Relaxed crystal structures

UO2 (Pnma), relaxed in r2SCAN:
{"group": "Pnma", "cell": {"a": 5.978, "b": 3.753, "c": 6.887}, "sites": [["U", "4c", 0.2491, 0.25, 0.0869], ["O", "4c", 0.4817, 0.25, 0.8423], ["O", "4c", 0.3647, 0.25, 0.4263]]}

U2Pt (Pnma), relaxed in r2SCAN:
{"group": "Pnma", "cell": {"a": 5.88, "b": 4.322, "c": 10.013}, "sites": [["U", "4c", 0.1178, 0.25, 0.7193], ["U", "4c", 0.2351, 0.25, 0.0877], ["Pt", "4c", 0.2413, 0.25, 0.3978]]}

Zr2Pt (Pnma), no spin, relaxed in r2SCAN:
{"group": "Pnma", "cell": {"a": 6.699, "b": 4.55, "c": 8.219}, "sites": [["Zr", "4c", 0.009, 0.25, 0.6777], ["Zr", "4c", 0.1567, 0.25, 0.0846], ["Pt", "4c", 0.2522, 0.25, 0.4097]]}

UBC (Pnma), relaxed in r2SCAN:
{"group": "Pnma", "cell": {"a": 7.072, "b": 3.309, "c": 6.271}, "sites": [["U", "4c", 0.1795, 0.25, 0.1664], ["B", "4c", 0.0234, 0.25, 0.563], ["C", "4c", 0.0826, 0.25, 0.8031]]}

U2Ge (Pnma), relaxed in r2SCAN:
{"group": "Pnma", "cell": {"a": 6.19, "b": 4.276, "c": 9.8}, "sites": [["U", "4c", 0.1279, 0.25, 0.6946], ["U", "4c", 0.1845, 0.25, 0.0822], ["Ge", "4c", 0.1907, 0.25, 0.3849]]}

U2Si (Pnma), relaxed in r2SCAN:
{"group": "Pnma", "cell": {"a": 5.977, "b": 4.302, "c": 9.473}, "sites": [["U", "4c", 0.1291, 0.25, 0.6964], ["U", "4c", 0.1886, 0.25, 0.0737], ["Si", "4c", 0.1895, 0.25, 0.3804]]}

U2As (Pnma), relaxed in r2SCAN:
{"group": "Pnma", "cell": {"a": 6.006, "b": 4.291, "c": 9.845}, "sites": [["U", "4c", 0.1262, 0.25, 0.7079], ["U", "4c", 0.189, 0.25, 0.0855], ["As", "4c", 0.1886, 0.25, 0.3897]]}

U2Si (Pnma), relaxed in r2SCAN:
{"group": "Pnma", "cell": {"a": 6.848, "b": 4.484, "c": 8.221}, "sites": [["U", "4c", 0.0711, 0.25, 0.6805], ["U", "4c", 0.0918, 0.25, -0.0055], ["Si", "4c", 0.2083, 0.25, 0.3407]]}

U2Ge (Pnma), relaxed in r2SCAN:
{"group": "Pnma", "cell": {"a": 7.131, "b": 4.496, "c": 8.272}, "sites": [["U", "4c", 0.0702, 0.25, 0.6832], ["U", "4c", 0.0864, 0.25, -0.0039], ["Ge", "4c", 0.2042, 0.25, 0.3419]]}

U2Sb (Pnma), relaxed in r2SCAN:
{"group": "Pnma", "cell": {"a": 7.673, "b": 4.606, "c": 8.569}, "sites": [["U", "4c", 0.0769, 0.25, 0.6988], ["U", "4c", 0.0754, 0.25, -0.0024], ["Sb", "4c", 0.1926, 0.25, 0.3496]]}
